Relaxed structures from a DFT study of Sb on Ga's site at the intrinsic stacking fault on (111) in GaN (F-43m)

They can include metastable forms and reference structures, such as a clean host or a free molecule. Learned potentials proposed many of the starting structures, and made any amorphous part.

A guest at one site (Ga95N96Sb), relaxed in r2SCAN:
192
Lattice="9.543 -5.5097 0 0 11.0193 0 0 0 20.7713" pbc="T T T"
Ga 6.366 -0.003 0.001
Ga 3.184 5.505 0.001
Ga 4.776 8.26 0.004
N 7.956 -2.763 1.94
N 3.195 -0.008 1.937
N 1.603 2.744 1.936
N 7.966 2.747 1.936
N 4.799 2.759 1.928
N 0.009 5.481 1.928
N 6.369 5.508 1.94
N 1.603 8.253 1.937
N 0.01 11.012 1.936
N 6.371 -0.005 1.95
N 3.189 5.502 1.95
N 4.781 8.257 1.955
Ga 4.782 -0.924 2.598
Ga 7.96 -0.93 2.591
Ga 0.006 1.832 2.572
Ga 3.213 1.838 2.555
Ga 6.378 1.833 2.591
Ga 1.6 4.576 2.591
Ga 4.784 4.588 2.591
Ga 7.958 4.586 2.572
Ga 0.013 7.315 2.555
Ga 3.19 7.337 2.598
Ga 6.373 7.338 2.597
Ga 1.604 10.092 2.574
N 4.784 -0.928 4.549
N 7.961 -0.938 4.54
N 0.011 1.833 4.519
N 3.241 1.849 4.485
N 6.387 1.832 4.542
N 1.605 4.57 4.542
N 4.792 4.592 4.54
N 7.959 4.581 4.519
N 0.018 7.285 4.484
N 3.194 7.337 4.549
N 1.597 10.095 4.527
N 6.387 7.33 4.554
Ga 1.641 0.95 5.09
Ga 9.54 3.611 5.09
Ga 6.375 -1.851 5.196
Ga 4.795 0.915 5.185
Ga 7.969 0.897 5.184
Ga 0.011 3.662 5.189
Ga 3.206 3.667 5.184
Ga 6.376 3.667 5.189
Ga 1.604 6.407 5.186
Ga 4.789 6.422 5.196
Ga 7.985 6.407 5.173
Ga 3.187 9.178 5.19
N 1.766 1.105 6.984
N 9.468 3.424 6.984
N 6.371 -1.871 7.148
N 4.803 0.914 7.139
N 7.937 0.854 7.135
N 0.001 3.672 7.144
N 3.227 3.716 7.135
N 6.361 3.67 7.144
N 1.608 6.4 7.139
N 4.805 6.434 7.148
N 3.175 9.184 7.141
N 8.014 6.391 7.161
Ga 7.969 -2.759 7.815
Ga 3.201 0.021 7.779
Ga 6.361 -0.036 7.795
Ga 7.902 2.676 7.779
Ga 1.632 2.836 7.779
Ga 4.775 2.752 7.794
Ga 0.002 5.505 7.794
Ga 3.21 5.526 7.795
Ga 6.372 5.495 7.815
Ga 1.581 8.234 7.779
Ga 4.769 8.264 7.797
Sb 0.213 10.895 7.878
N 3.157 0.023 9.741
N 6.345 0.006 9.744
N 9.529 0.001 9.744
N 1.58 2.762 9.736
N 4.762 2.763 9.744
N 7.94 2.757 9.736
N 3.166 5.519 9.744
N 1.557 8.271 9.741
N 4.748 8.276 9.747
N 7.929 -2.744 9.759
N 6.339 5.522 9.759
N 9.459 5.557 10.059
Ga 6.337 -1.821 10.399
Ga 9.53 -1.834 10.4
Ga 4.757 0.928 10.393
Ga 7.938 0.919 10.393
Ga 3.172 3.683 10.393
Ga 6.352 3.68 10.4
Ga 1.574 6.433 10.393
Ga 4.744 6.439 10.399
Ga 3.151 9.198 10.383
Ga 1.588 0.947 10.46
Ga 9.515 3.658 10.46
Ga 7.868 6.475 10.494
N 6.343 -1.824 12.346
N 9.528 -1.832 12.349
N 4.759 0.926 12.342
N 7.937 0.923 12.341
N 3.168 3.682 12.341
N 6.349 3.681 12.349
N 1.576 6.432 12.342
N 4.749 6.436 12.346
N 3.162 9.192 12.337
N 1.593 0.938 12.392
N 9.526 3.658 12.392
N 7.897 6.458 12.425
Ga 7.93 -2.728 13.02
Ga 3.176 0.004 13.002
Ga 6.346 0.01 12.989
Ga 9.529 0.007 12.988
Ga 1.58 2.772 13.007
Ga 4.756 2.761 12.988
Ga 7.931 2.752 13.007
Ga 3.163 5.516 12.989
Ga 6.326 5.513 13.02
Ga 9.518 5.522 12.98
Ga 1.583 8.264 13.002
Ga 4.753 8.273 12.986
N 3.177 0 14.946
N 6.352 0.006 14.937
N 9.533 0.007 14.937
N 1.581 2.764 14.949
N 4.759 2.758 14.937
N 7.938 2.756 14.949
N 3.17 5.513 14.937
N 9.533 5.514 14.938
N 1.587 8.265 14.946
N 4.763 8.267 14.935
N 7.942 -2.74 14.96
N 6.342 5.509 14.96
Ga 9.533 -3.671 15.585
Ga 4.766 -0.917 15.586
Ga 7.943 -0.906 15.592
Ga 3.171 1.838 15.585
Ga 6.348 1.84 15.587
Ga 9.535 1.841 15.585
Ga 1.579 4.599 15.587
Ga 4.755 4.591 15.592
Ga 7.944 4.596 15.585
Ga 3.176 7.348 15.586
Ga 6.352 7.35 15.59
Ga 1.58 10.105 15.582
N 9.54 -3.675 17.531
N 4.77 -0.919 17.532
N 7.948 -0.915 17.537
N 3.178 1.836 17.532
N 6.357 1.837 17.533
N 9.54 1.836 17.532
N 1.586 4.593 17.533
N 4.765 4.591 17.537
N 7.951 4.592 17.531
N 3.18 7.345 17.532
N 6.357 7.347 17.537
N 1.589 10.1 17.53
Ga 6.359 -1.836 18.18
Ga 9.539 -1.839 18.172
Ga 1.589 0.916 18.174
Ga 4.769 0.917 18.176
Ga 7.949 0.92 18.178
Ga 3.176 3.672 18.178
Ga 6.361 3.675 18.172
Ga 1.589 6.428 18.176
Ga 4.768 6.427 18.18
Ga 7.95 6.427 18.175
Ga -0.001 9.183 18.174
Ga 3.18 9.181 18.174
N 6.363 -1.839 20.128
N 1.596 0.913 20.12
N 4.777 0.916 20.122
N 7.955 0.914 20.124
N 0.002 3.663 20.116
N 3.185 3.67 20.124
N 6.37 3.674 20.116
N 1.594 6.422 20.122
N 4.773 6.425 20.128
N 7.956 6.424 20.122
N 0.006 9.178 20.12
N 3.188 9.177 20.121
Ga 7.954 -2.76 20.765
Ga 3.188 -0.006 20.762
Ga 1.594 2.75 20.761
Ga 4.783 2.756 20.758
Ga 7.958 2.751 20.761
Ga 0.003 5.497 20.758
Ga 6.365 5.508 20.765
Ga 1.598 8.259 20.762
Ga 0.005 11.014 20.761

A guest at one site (Ga95N96Sb), relaxed in r2SCAN:
192
Lattice="9.543 -5.5097 0 0 11.0193 0 0 0 20.7713" pbc="T T T"
Ga 7.955 -2.757 -0.002
Ga 0.002 -0.001 0.003
Ga 3.183 -0.001 -0.002
Ga 6.364 -0.001 0.002
Ga 1.593 2.753 -0.002
Ga 7.955 2.754 -0.002
Ga 3.183 5.509 0.002
Ga 6.365 5.509 -0.002
Ga 1.592 8.264 -0.002
N 4.767 -2.752 1.944
N 7.954 -2.758 1.945
N 3.182 0.001 1.945
N 1.594 2.752 1.945
N 4.78 2.757 1.944
N 7.957 2.754 1.945
N 0.002 5.501 1.944
N 6.365 5.51 1.945
N 1.591 8.263 1.945
N 0.002 -0.001 1.953
N 6.364 -0.001 1.951
N 3.183 5.509 1.951
Ga 6.358 -3.67 2.587
Ga 1.595 -0.92 2.599
Ga 4.77 -0.917 2.596
Ga 7.955 -0.923 2.596
Ga 0.002 1.838 2.599
Ga 3.19 1.839 2.587
Ga 6.368 1.838 2.596
Ga 1.593 4.586 2.596
Ga 4.777 4.592 2.596
Ga 7.953 4.589 2.599
Ga 0.002 7.338 2.587
Ga 3.18 7.347 2.596
N 6.348 -3.665 4.529
N 4.769 -0.914 4.546
N 7.953 -0.926 4.546
N 3.199 1.845 4.529
N 6.371 1.837 4.546
N 1.594 4.583 4.546
N 4.779 4.595 4.546
N 0.002 7.326 4.529
N 3.176 7.347 4.545
N 1.6 -0.923 4.551
N 0.002 1.844 4.551
N 7.948 4.586 4.551
Ga 7.934 -4.581 5.189
Ga 3.184 -1.838 5.198
Ga 6.356 -1.833 5.191
Ga 1.613 0.929 5.188
Ga 4.781 0.922 5.191
Ga 7.955 0.908 5.191
Ga 0.002 3.673 5.198
Ga 3.191 3.676 5.191
Ga 6.363 3.671 5.198
Ga 1.592 6.418 5.191
Ga 4.766 6.432 5.191
Ga 0.002 9.158 5.189
N 6.324 -1.801 7.139
N 4.825 0.934 7.139
N 7.943 0.864 7.139
N 3.223 3.709 7.139
N 1.604 6.374 7.139
N 4.721 6.443 7.139
N 7.7 -4.445 7.158
N 3.177 -1.834 7.155
N 1.846 1.063 7.158
N 0.002 3.665 7.155
N 6.371 3.676 7.155
N 0.003 8.888 7.158
Sb 0.002 -0.001 7.477
Ga 4.772 -2.755 7.795
Ga 7.905 -2.673 7.816
Ga 3.279 0 7.816
Ga 6.364 -0.001 7.801
Ga 7.908 2.67 7.816
Ga 1.642 2.836 7.816
Ga 4.775 2.755 7.795
Ga 0.002 5.507 7.795
Ga 3.183 5.508 7.801
Ga 6.268 5.51 7.816
Ga 1.64 8.179 7.816
N 0.002 -0.001 9.634
N 4.777 -2.758 9.748
N 4.77 2.752 9.748
N 0.002 5.512 9.748
N 7.952 -2.738 9.757
N 3.2 -0.008 9.757
N 6.364 -0.001 9.754
N 7.94 2.743 9.757
N 1.595 2.772 9.757
N 3.183 5.509 9.754
N 6.347 5.501 9.757
N 1.607 8.252 9.757
Ga 7.942 -4.585 10.354
Ga 3.19 -1.842 10.401
Ga 6.356 -1.833 10.406
Ga 1.605 0.924 10.354
Ga 4.782 0.922 10.406
Ga 7.954 0.908 10.406
Ga 0.002 3.68 10.401
Ga 3.191 3.677 10.406
Ga 6.357 3.668 10.401
Ga 1.593 6.418 10.406
Ga 4.765 6.431 10.406
Ga 0.002 9.167 10.354
N 7.96 -4.596 12.307
N 3.184 -1.838 12.345
N 6.361 -1.838 12.349
N 1.587 0.914 12.307
N 4.775 0.92 12.349
N 7.956 0.915 12.349
N 0.002 3.673 12.345
N 3.186 3.672 12.349
N 6.363 3.671 12.345
N 1.591 6.424 12.349
N 4.772 6.429 12.349
N 0.002 9.188 12.307
Ga 4.772 -2.755 12.995
Ga 7.955 -2.76 12.977
Ga 0.002 -0.001 12.967
Ga 3.179 0.001 12.977
Ga 6.364 -0.001 12.994
Ga 1.592 2.749 12.977
Ga 4.775 2.755 12.994
Ga 7.958 2.756 12.977
Ga 0.002 5.506 12.994
Ga 3.183 5.508 12.994
Ga 6.368 5.51 12.977
Ga 1.589 8.266 12.977
N 4.771 -2.755 14.939
N 7.954 -2.76 14.927
N 0.002 -0.001 14.917
N 3.18 0.001 14.927
N 6.364 -0.001 14.938
N 1.593 2.75 14.927
N 4.776 2.755 14.939
N 7.958 2.755 14.927
N 0.002 5.506 14.939
N 3.183 5.508 14.938
N 6.367 5.511 14.927
N 1.589 8.265 14.927
Ga 6.364 -3.674 15.581
Ga 1.591 -0.918 15.574
Ga 4.771 -0.917 15.581
Ga 7.954 -0.923 15.581
Ga 0.002 1.833 15.574
Ga 3.184 1.836 15.581
Ga 6.368 1.837 15.581
Ga 1.593 4.586 15.581
Ga 4.777 4.593 15.581
Ga 7.956 4.591 15.574
Ga 0.002 7.344 15.581
Ga 3.179 7.346 15.581
N 6.364 -3.674 17.528
N 1.591 -0.919 17.522
N 4.772 -0.918 17.528
N 7.954 -0.922 17.528
N 0.002 1.834 17.522
N 3.183 1.835 17.528
N 6.366 1.836 17.528
N 1.593 4.588 17.528
N 4.775 4.592 17.528
N 7.956 4.591 17.522
N 0.002 7.345 17.528
N 3.181 7.346 17.528
Ga 7.955 -4.593 18.174
Ga 3.181 -1.836 18.173
Ga 6.363 -1.837 18.176
Ga 1.592 0.917 18.174
Ga 4.775 0.918 18.176
Ga 7.955 0.916 18.176
Ga 0.002 3.67 18.173
Ga 3.185 3.672 18.176
Ga 6.366 3.673 18.173
Ga 1.592 6.425 18.176
Ga 4.773 6.428 18.176
Ga 0.002 9.182 18.174
N 7.956 -4.593 20.121
N 3.181 -1.836 20.12
N 6.363 -1.837 20.123
N 1.592 0.917 20.121
N 4.774 0.918 20.123
N 7.955 0.916 20.123
N 0.002 3.67 20.12
N 3.184 3.672 20.123
N 6.366 3.673 20.12
N 1.592 6.426 20.123
N 4.773 6.427 20.123
N 0.002 9.183 20.121
Ga 4.771 -2.754 20.769
Ga 4.777 2.755 20.769
Ga 0.002 5.505 20.769

A guest at one site (Ga95N96Sb), relaxed in r2SCAN:
192
Lattice="9.543 -5.5097 0 0 11.0193 0 0 0 20.7713" pbc="T T T"
Ga 7.955 -2.763 0.012
Ga 3.181 -0.013 0.013
Ga 6.362 -0.011 0.003
Ga 1.589 2.746 0.012
Ga 4.762 2.738 0.015
Ga 7.951 2.744 0.013
Ga 0 5.505 0.009
Ga 3.182 5.499 0.003
Ga 6.363 5.496 0.013
Ga 4.782 8.248 0.015
Ga 1.593 8.253 0.013
Ga 0 11.008 0.015
N 7.954 -2.758 1.959
N 3.18 -0.005 1.96
N 6.361 -0.005 1.95
N 4.767 2.747 1.96
N 7.953 2.749 1.96
N 1.59 2.752 1.959
N 0 5.509 1.956
N 3.183 5.504 1.95
N 6.364 5.504 1.96
N 1.591 8.259 1.96
N 4.777 8.257 1.96
N 0 11.015 1.961
Ga 4.772 -0.923 2.598
Ga 7.952 -0.919 2.598
Ga 0.001 1.833 2.602
Ga 3.178 1.831 2.604
Ga 6.362 1.831 2.597
Ga 1.592 4.59 2.598
Ga 4.772 4.586 2.598
Ga 7.954 4.586 2.604
Ga 0.001 7.344 2.605
Ga 3.182 7.34 2.597
Ga 6.366 7.341 2.604
Ga 1.59 10.096 2.604
N 6.363 -3.671 4.55
N 4.769 -0.916 4.544
N 7.951 -0.913 4.546
N 0.001 1.84 4.549
N 3.181 1.839 4.55
N 6.364 1.836 4.542
N 1.593 4.597 4.546
N 4.775 4.593 4.544
N 3.18 7.345 4.542
N 1.59 -0.917 4.551
N 7.954 4.593 4.551
N 0.001 7.35 4.553
Ga 7.953 -4.588 5.192
Ga 6.36 -1.831 5.189
Ga 1.591 0.921 5.192
Ga 4.775 0.922 5.186
Ga 7.953 0.922 5.196
Ga 0.001 3.68 5.184
Ga 3.184 3.678 5.189
Ga 6.363 3.67 5.188
Ga 1.591 6.432 5.196
Ga 4.769 6.431 5.186
Ga 0.001 9.186 5.198
Ga 3.181 9.18 5.188
N 7.949 -4.582 7.141
N 6.357 -1.823 7.134
N 1.595 0.928 7.141
N 4.78 0.929 7.13
N 7.955 0.931 7.145
N 0.001 3.689 7.127
N 3.187 3.687 7.134
N 6.363 3.67 7.133
N 1.589 6.44 7.145
N 4.764 6.438 7.13
N 0.001 9.195 7.149
N 3.181 9.18 7.133
Ga 4.774 -2.749 7.787
Ga 7.951 -2.733 7.767
Ga 0.001 0.015 7.785
Ga 3.198 -0.002 7.761
Ga 6.365 0.011 7.79
Ga 1.593 2.776 7.767
Ga 4.77 2.761 7.787
Ga 7.954 2.766 7.795
Ga 0.001 5.522 7.79
Ga 3.179 5.521 7.79
Ga 6.346 5.508 7.761
Ga 1.59 8.276 7.795
N 4.779 -2.748 9.736
N 7.95 -2.72 9.705
N 0.001 0.04 9.743
N 3.218 -0.011 9.692
N 6.373 0.018 9.736
N 1.594 2.79 9.705
N 4.766 2.762 9.736
N 7.96 2.779 9.75
N 0.001 5.527 9.737
N 3.171 5.528 9.736
N 6.326 5.499 9.692
N 1.585 8.289 9.75
Ga 1.651 0.947 10.296
Ga 7.893 6.456 10.296
Ga 3.19 -1.827 10.38
Ga 6.365 -1.818 10.384
Ga 4.781 0.927 10.384
Ga 7.96 0.936 10.388
Ga 0.001 3.684 10.369
Ga 3.18 3.691 10.384
Ga 6.354 3.683 10.38
Ga 1.584 6.446 10.388
Ga 4.764 6.436 10.384
Ga 0.001 9.224 10.381
N 1.858 0.992 12.191
N 7.687 6.501 12.191
N 3.193 -1.833 12.331
N 6.355 -1.8 12.334
N 4.836 0.932 12.333
N 7.978 0.95 12.338
N 0.001 3.675 12.321
N 3.189 3.71 12.334
N 6.351 3.677 12.331
N 4.709 6.442 12.333
N 1.567 6.46 12.338
N 0 9.261 12.365
Ga 4.781 -2.752 12.978
Ga 7.931 -2.737 12.971
Ga 3.278 -0.009 12.977
Ga 6.397 0.02 12.989
Ga 1.613 2.773 12.971
Ga 4.763 2.757 12.978
Ga 7.936 2.777 13
Ga 0.001 5.513 12.982
Ga 3.148 5.53 12.989
Ga 6.266 5.501 12.977
Ga 1.608 8.287 13
Sb 0.001 0.254 13.072
N 7.952 -2.778 14.934
N 3.185 -0.025 14.936
N 6.369 -0.018 14.939
N 1.592 2.732 14.934
N 4.767 2.736 14.932
N 7.942 2.729 14.944
N 0 5.492 14.933
N 3.175 5.491 14.939
N 6.359 5.484 14.936
N 1.602 8.238 14.944
N 4.777 8.245 14.932
N 0 10.906 15.223
Ga 4.783 -0.941 15.588
Ga 7.956 -0.939 15.587
Ga 0 1.816 15.619
Ga 3.179 1.815 15.585
Ga 6.351 1.811 15.589
Ga 1.588 4.57 15.587
Ga 4.761 4.568 15.588
Ga 0 7.329 15.585
Ga 3.193 7.321 15.589
Ga 6.364 7.325 15.585
Ga 7.906 4.53 15.668
Ga 1.638 10.04 15.668
N 4.779 -0.94 17.537
N 7.957 -0.931 17.536
N 3.178 1.817 17.535
N 6.354 1.818 17.539
N 1.587 4.579 17.536
N 4.765 4.57 17.537
N 0 7.336 17.534
N 3.189 7.327 17.539
N 6.366 7.326 17.535
N 0 1.832 17.566
N 7.921 4.559 17.603
N 1.623 10.069 17.603
Ga 6.37 -1.855 18.182
Ga 1.592 0.901 18.199
Ga 4.767 0.897 18.184
Ga 7.952 0.907 18.181
Ga 6.338 3.644 18.215
Ga 0 3.666 18.196
Ga 3.173 3.655 18.182
Ga 1.592 6.416 18.181
Ga 4.777 6.406 18.184
Ga 7.952 6.41 18.199
Ga 0 9.168 18.199
Ga 3.206 9.154 18.215
N 6.366 -1.849 20.131
N 1.591 0.909 20.145
N 4.768 0.904 20.132
N 7.952 0.91 20.13
N 0 3.669 20.142
N 3.178 3.66 20.131
N 1.592 6.419 20.13
N 4.776 6.414 20.132
N 7.953 6.418 20.145
N 0 9.17 20.146
N 6.351 3.655 20.156
N 3.193 9.164 20.156

A guest at one site (Ga95N96Sb), relaxed in r2SCAN:
192
Lattice="9.543 -5.5097 0 0 11.0193 0 0 0 20.7713" pbc="T T T"
Ga 4.791 -2.758 0.013
Ga 7.965 -2.751 0.011
Ga 0.01 0.003 0.012
Ga 3.192 0.002 0.011
Ga 6.372 0.003 0
Ga 1.6 2.76 0.011
Ga 4.776 2.755 0.006
Ga 7.959 2.759 0.01
Ga 0.01 5.524 0.013
Ga 3.191 5.513 0
Ga 6.371 5.51 0.01
Ga 1.602 8.269 0.011
N 6.368 -0.001 1.948
N 3.186 5.511 1.948
N 4.781 -2.757 1.958
N 7.958 -2.755 1.958
N 0.005 0 1.959
N 3.186 0 1.958
N 1.596 2.755 1.958
N 4.773 2.753 1.954
N 7.955 2.755 1.957
N 0.005 5.515 1.958
N 6.365 5.508 1.957
N 1.595 8.266 1.958
Ga 6.369 -3.676 2.602
Ga 1.595 -0.918 2.602
Ga 4.777 -0.918 2.595
Ga 7.957 -0.918 2.596
Ga 0.005 1.836 2.602
Ga 3.184 1.835 2.603
Ga 6.364 1.834 2.596
Ga 1.596 4.593 2.595
Ga 4.772 4.59 2.596
Ga 7.956 4.591 2.6
Ga 0.003 7.349 2.602
Ga 3.186 7.346 2.596
N 4.772 -0.918 4.54
N 7.953 -0.924 4.542
N 0 1.833 4.549
N 6.359 1.83 4.543
N 9.541 1.834 4.548
N 1.593 4.588 4.54
N 4.766 4.588 4.543
N 7.95 4.588 4.547
N 3.179 7.345 4.542
N 6.361 7.342 4.548
N 1.589 10.099 4.549
N 3.178 1.833 4.551
Ga 3.184 -1.837 5.185
Ga 6.358 -1.838 5.184
Ga 1.588 0.914 5.196
Ga 4.769 0.914 5.194
Ga 7.95 0.911 5.186
Ga 0.003 3.672 5.185
Ga 3.178 3.669 5.194
Ga 6.356 3.667 5.181
Ga 9.541 3.67 5.19
Ga 1.589 6.422 5.184
Ga 4.766 6.426 5.186
Ga 7.951 6.424 5.19
N 3.184 -1.837 7.13
N 6.35 -1.837 7.128
N 1.58 0.91 7.147
N 4.76 0.911 7.143
N 7.944 0.904 7.132
N 0.003 3.672 7.13
N 3.171 3.663 7.143
N 6.348 3.663 7.125
N 9.538 3.662 7.139
N 1.586 6.414 7.128
N 4.757 6.424 7.132
N 7.943 6.425 7.139
Ga 7.946 -2.742 7.758
Ga 3.171 -0.007 7.793
Ga 6.351 -0.005 7.788
Ga 9.537 -0.003 7.785
Ga 1.581 2.746 7.793
Ga 4.762 2.747 7.788
Ga 7.935 2.74 7.765
Ga 3.173 5.499 7.788
Ga 6.343 5.498 7.765
Ga 9.531 5.5 7.783
Ga 1.601 8.249 7.758
Ga 4.768 8.257 7.785
N 7.944 -2.72 9.69
N 3.157 -0.009 9.748
N 6.341 -0.002 9.734
N 9.534 0 9.734
N 1.573 2.735 9.748
N 4.757 2.744 9.735
N 7.925 2.733 9.703
N 3.171 5.489 9.734
N 6.331 5.493 9.703
N 9.509 5.487 9.741
N 1.619 8.236 9.69
N 4.769 8.253 9.734
Ga 7.898 -4.556 10.294
Ga 0.006 9.114 10.294
Ga 6.351 -1.836 10.382
Ga 9.531 -1.836 10.377
Ga 1.555 0.895 10.379
Ga 4.753 0.913 10.386
Ga 7.936 0.909 10.382
Ga 3.169 3.656 10.386
Ga 6.353 3.665 10.367
Ga 1.588 6.414 10.382
Ga 4.757 6.415 10.382
Ga 3.177 9.168 10.377
N 7.756 -4.4 12.189
N 0.07 8.913 12.189
N 6.319 -1.791 12.331
N 9.535 -1.831 12.329
N 4.732 0.921 12.336
N 7.925 0.891 12.332
N 3.166 3.634 12.336
N 6.361 3.67 12.319
N 1.611 6.364 12.331
N 4.737 6.414 12.332
N 3.184 9.169 12.329
N 1.523 0.877 12.363
Ga 7.912 -2.669 12.975
Ga 3.17 -0.028 12.997
Ga 6.328 0.017 12.987
Ga 9.537 0.004 12.976
Ga 7.948 2.725 12.969
Ga 1.563 2.756 12.997
Ga 4.769 2.751 12.98
Ga 3.181 5.468 12.987
Ga 6.336 5.517 12.969
Ga 1.647 8.183 12.975
Ga 4.774 8.253 12.976
Sb 9.324 5.381 13.069
N 4.791 -2.752 14.929
N 7.973 -2.741 14.933
N 3.21 0.001 14.942
N 6.375 0.012 14.937
N 1.608 2.775 14.942
N 4.787 2.761 14.931
N 7.973 2.763 14.932
N 0.014 5.521 14.929
N 3.2 5.511 14.937
N 6.382 5.52 14.932
N 1.615 8.272 14.933
N 0.098 0.054 15.22
Ga 6.382 -3.666 15.583
Ga 4.799 -0.918 15.587
Ga 7.967 -0.9 15.586
Ga 3.197 1.843 15.583
Ga 6.379 1.848 15.585
Ga 1.607 4.612 15.587
Ga 4.792 4.597 15.585
Ga 7.97 4.599 15.617
Ga 3.207 7.346 15.586
Ga 0.018 7.356 15.583
Ga 1.667 -0.931 15.666
Ga 0.03 1.906 15.666
N 6.381 -3.669 17.533
N 4.792 -0.918 17.536
N 7.968 -0.904 17.535
N 3.191 1.84 17.532
N 6.372 1.844 17.534
N 1.603 4.605 17.536
N 4.785 4.592 17.534
N 3.204 7.348 17.535
N 0.016 7.357 17.533
N 1.635 -0.932 17.6
N 0.012 1.878 17.601
N 7.957 4.591 17.564
Ga 7.967 -4.584 18.196
Ga 3.219 -1.846 18.213
Ga 6.384 -1.832 18.182
Ga 1.603 0.923 18.197
Ga 4.783 0.921 18.179
Ga 7.965 0.932 18.18
Ga 0.013 3.706 18.213
Ga 3.191 3.678 18.179
Ga 6.369 3.674 18.194
Ga 1.607 6.441 18.182
Ga 4.792 6.428 18.18
Ga 0.016 9.188 18.196
N 7.961 -4.589 20.143
N 6.377 -1.835 20.13
N 1.602 0.923 20.144
N 4.78 0.919 20.128
N 7.962 0.926 20.129
N 3.188 3.676 20.128
N 6.366 3.673 20.14
N 1.601 6.436 20.13
N 4.785 6.429 20.129
N 0.009 9.185 20.143
N 3.203 -1.84 20.154
N 0.011 3.69 20.154
